Relaxed structures from a DFT study of these cases:
- Pd (Fm-3m)
- pseudomorphic Pd on Zn(0001)

They can include metastable forms and reference structures, such as a clean host or a free molecule. Learned potentials proposed many of the starting structures, and made any amorphous part.

Whole layers (PdZn8), relaxed in r2SCAN+rVV10 with the first 2 atoms held:
9
Lattice="2.5944 0 0 1.2972 2.2468 0 0 0 39.1" pbc="T T F"
Zn 0 0 2
Zn 2.594 1.498 4.44
Zn 1.297 2.246 6.834
Zn 2.594 1.497 9.267
Zn 1.297 2.246 11.748
Zn 2.594 1.498 14.221
Zn 2.594 0.001 16.632
Zn 2.594 1.499 18.94
Pd 2.594 0.001 21.083

Whole layers (PdZn8), relaxed in r2SCAN+rVV10 with the first 2 atoms held:
9
Lattice="2.5944 0 0 1.2972 2.2468 0 0 0 39.1" pbc="T T F"
Zn 0 0 2
Zn 2.594 1.498 4.44
Zn 2.594 0.001 6.834
Zn 2.594 1.501 9.267
Zn 2.594 0.004 11.748
Zn 2.594 1.503 14.218
Zn 2.594 0.006 16.624
Zn 2.594 1.505 18.925
Pd 1.297 0.756 21.068

Whole layers (PdZn8), relaxed in PBEsol with the first 2 atoms held:
9
Lattice="2.5966 0 0 1.2983 2.2487 0 0 0 39.1332" pbc="T T F"
Zn 0 0 2.002
Zn 2.597 1.499 4.444
Zn 1.298 2.245 6.839
Zn 2.597 1.493 9.272
Zn 1.298 2.24 11.744
Zn 2.597 1.488 14.211
Zn 1.298 2.236 16.627
Zn 2.597 1.486 18.94
Pd 1.298 0.736 21.077

Whole layers (PdZn8), relaxed in rev-vdW-DF2 with the first 2 atoms held:
9
Lattice="2.6269 0 0 1.3135 2.275 0 0 0 39.5899" pbc="T T F"
Zn 0 0 2.025
Zn 2.627 1.517 4.496
Zn 1.313 2.273 6.967
Zn 2.627 1.513 9.488
Zn 1.313 2.269 12.033
Zn 2.627 1.509 14.595
Zn 1.313 2.266 17.109
Zn 2.627 1.507 19.499
Pd 1.313 0.749 21.659

Whole layers (PdZn8), relaxed in RPBE with the first 2 atoms held:
9
Lattice="2.6765 0 0 1.3383 2.3179 0 0 0 40.3375" pbc="T T F"
Zn 0 0 2.063
Zn 2.677 1.545 4.581
Zn 2.677 0.001 7.105
Zn 2.676 1.548 9.684
Zn 2.677 0.004 12.285
Zn 2.677 1.549 14.91
Zn 2.677 0.003 17.483
Zn 2.677 1.549 19.922
Pd 1.338 0.776 22.094

Whole layers (Pd2Zn8), relaxed in r2SCAN+rVV10 with the first 2 atoms held:
10
Lattice="2.5944 0 0 1.2972 2.2468 0 0 0 39.1" pbc="T T F"
Zn 0 0 2
Zn 2.594 1.498 4.44
Zn 2.594 0.006 6.829
Zn 2.594 1.509 9.26
Zn 2.594 0.018 11.746
Zn 2.594 1.521 14.213
Zn 2.594 0.028 16.613
Zn 2.594 1.532 18.941
Pd 1.297 0.787 21.095
Pd 2.594 1.537 23.5

Whole layers (Pd2Zn8), relaxed in r2SCAN+rVV10 with the first 2 atoms held:
10
Lattice="2.5944 0 0 1.2972 2.2468 0 0 0 39.1" pbc="T T F"
Zn 0 0 2
Zn 2.594 1.498 4.44
Zn 0 0 6.832
Zn 2.594 1.499 9.266
Zn 2.594 0.002 11.756
Zn 2.594 1.5 14.226
Zn 2.594 0.003 16.627
Zn 2.594 1.501 18.954
Pd 1.297 0.752 21.107
Pd 2.594 0.005 23.506

Whole layers (Pd2Zn8), relaxed in PBEsol with the first 2 atoms held:
10
Lattice="2.5966 0 0 1.2983 2.2487 0 0 0 39.1332" pbc="T T F"
Zn 0 0 2.002
Zn 2.597 1.499 4.444
Zn 0 0 6.834
Zn 2.597 1.498 9.263
Zn 1.298 2.247 11.737
Zn 2.597 1.496 14.197
Zn 1.298 2.245 16.601
Zn 2.597 1.495 18.93
Pd 1.298 0.745 21.077
Pd 1.298 2.244 23.45

Whole layers (Pd2Zn8), relaxed in rev-vdW-DF2 with the first 2 atoms held:
10
Lattice="2.6269 0 0 1.3135 2.275 0 0 0 39.5899" pbc="T T F"
Zn 0 0 2.025
Zn 2.627 1.517 4.496
Zn 1.313 2.274 6.961
Zn 2.627 1.517 9.474
Zn 2.627 0.004 12.023
Zn 2.627 1.52 14.571
Zn 2.627 0.002 17.06
Zn 2.627 1.517 19.456
Pd 1.313 0.759 21.623
Pd 2.627 0.001 24.019

Whole layers (Pd2Zn8), relaxed in RPBE with the first 2 atoms held:
10
Lattice="2.6765 0 0 1.3383 2.3179 0 0 0 40.3375" pbc="T T F"
Zn 0 0 2.063
Zn 2.677 1.545 4.581
Zn 1.338 2.317 7.101
Zn 2.676 1.544 9.674
Zn 1.338 2.317 12.283
Zn 2.676 1.544 14.897
Zn 1.337 2.317 17.445
Zn 2.676 1.545 19.898
Pd 1.338 0.772 22.079
Pd 2.676 0 24.508

Whole layers (Pd3Zn8), relaxed in r2SCAN+rVV10 with the first 2 atoms held:
11
Lattice="2.5944 0 0 1.2972 2.2468 0 0 0 39.1" pbc="T T F"
Zn 0 0 2
Zn 2.594 1.498 4.44
Zn 1.297 2.246 6.831
Zn 2.594 1.496 9.262
Zn 1.297 2.243 11.746
Zn 2.594 1.493 14.206
Zn 1.297 2.24 16.597
Zn 2.594 1.49 18.904
Pd 1.297 0.74 21.062
Pd 1.297 2.237 23.468
Pd 1.297 0.738 25.853

Whole layers (Pd3Zn8), relaxed in r2SCAN+rVV10 with the first 2 atoms held:
11
Lattice="2.5944 0 0 1.2972 2.2468 0 0 0 39.1" pbc="T T F"
Zn 0 0 2
Zn 2.594 1.498 4.44
Zn 2.594 0.004 6.826
Zn 2.594 1.505 9.251
Zn 2.594 0.011 11.726
Zn 2.594 1.513 14.178
Zn 2.594 0.018 16.563
Zn 2.594 1.521 18.865
Pd 1.297 0.775 21.021
Pd 2.594 0.029 23.421
Pd 2.594 1.529 25.797

Whole layers (Pd3Zn8), relaxed in PBEsol with the first 2 atoms held:
11
Lattice="2.5966 0 0 1.2983 2.2487 0 0 0 39.1332" pbc="T T F"
Zn 0 0 2.002
Zn 2.597 1.499 4.444
Zn 1.298 2.247 6.835
Zn 2.597 1.497 9.264
Zn 1.298 2.245 11.736
Zn 2.597 1.495 14.194
Zn 1.298 2.243 16.595
Zn 2.597 1.489 18.913
Pd 1.298 0.737 21.067
Pd 1.298 2.234 23.445
Pd 2.597 1.482 25.794

Whole layers (Pd3Zn8), relaxed in rev-vdW-DF2 with the first 2 atoms held:
11
Lattice="2.6269 0 0 1.3135 2.275 0 0 0 39.5899" pbc="T T F"
Zn 0 0 2.025
Zn 2.627 1.517 4.496
Zn 2.627 0.003 6.96
Zn 2.627 1.522 9.475
Zn 2.627 0.009 12.024
Zn 2.627 1.528 14.579
Zn 2.627 0.015 17.073
Zn 2.627 1.536 19.464
Pd 1.313 0.781 21.637
Pd 2.627 0.025 24.036
Pd 2.627 1.543 26.411

Whole layers (Pd3Zn8), relaxed in RPBE with the first 2 atoms held:
11
Lattice="2.6765 0 0 1.3383 2.3179 0 0 0 40.3375" pbc="T T F"
Zn 0 0 2.063
Zn 2.677 1.545 4.581
Zn 2.676 0.002 7.095
Zn 2.676 1.55 9.661
Zn 2.676 0.006 12.266
Zn 2.676 1.554 14.876
Zn 2.676 0.011 17.42
Zn 2.675 1.558 19.857
Pd 1.337 0.787 22.043
Pd 2.675 0.015 24.476
Pd 2.675 1.561 26.882

Whole layers (PdZn8), relaxed in r2SCAN+rVV10 with the first 2 atoms held:
9
Lattice="2.5944 0 0 1.2972 2.2468 0 0 0 39.1" pbc="T T F"
Zn 0 0 2
Zn 2.594 1.498 4.44
Zn 2.594 0.001 6.841
Zn 2.594 1.5 9.3
Zn 2.594 0.003 11.789
Zn 2.594 1.502 14.229
Zn 2.594 0.005 16.587
Pd 2.594 1.503 18.793
Zn 2.594 0.005 21.042

Whole layers (PdZn8), relaxed in r2SCAN+rVV10 with the first 2 atoms held:
9
Lattice="2.5944 0 0 1.2972 2.2468 0 0 0 39.1" pbc="T T F"
Zn 0 0 2
Zn 2.594 1.498 4.44
Zn 2.594 0.001 6.841
Zn 2.594 1.5 9.301
Zn 2.594 0.003 11.793
Zn 2.594 1.501 14.241
Zn 2.594 0.004 16.609
Pd 2.594 1.502 18.816
Zn 1.297 0.753 21.062

Whole layers (PdZn8), relaxed in PBEsol with the first 2 atoms held:
9
Lattice="2.5966 0 0 1.2983 2.2487 0 0 0 39.1332" pbc="T T F"
Zn 0 0 2.002
Zn 2.597 1.499 4.444
Zn 1.298 2.246 6.847
Zn 2.597 1.495 9.302
Zn 1.298 2.242 11.788
Zn 2.597 1.491 14.233
Zn 1.298 2.239 16.6
Pd 2.597 1.489 18.8
Zn 1.298 2.238 21.039

Whole layers (PdZn8), relaxed in rev-vdW-DF2 with the first 2 atoms held:
9
Lattice="2.6269 0 0 1.3135 2.275 0 0 0 39.5899" pbc="T T F"
Zn 0 0 2.025
Zn 2.627 1.517 4.496
Zn 1.313 2.273 6.968
Zn 2.627 1.513 9.499
Zn 1.313 2.27 12.077
Zn 2.627 1.51 14.606
Zn 1.313 2.268 17.046
Pd 2.627 1.51 19.271
Zn 1.313 2.267 21.537

Whole layers (PdZn8), relaxed in RPBE with the first 2 atoms held:
9
Lattice="2.6765 0 0 1.3383 2.3179 0 0 0 40.3375" pbc="T T F"
Zn 0 0 2.063
Zn 2.677 1.545 4.581
Zn 2.677 0.002 7.105
Zn 2.677 1.55 9.689
Zn 2.677 0.007 12.329
Zn 2.676 1.554 14.91
Zn 2.677 0.011 17.397
Pd 2.677 1.557 19.638
Zn 2.677 0.012 21.926
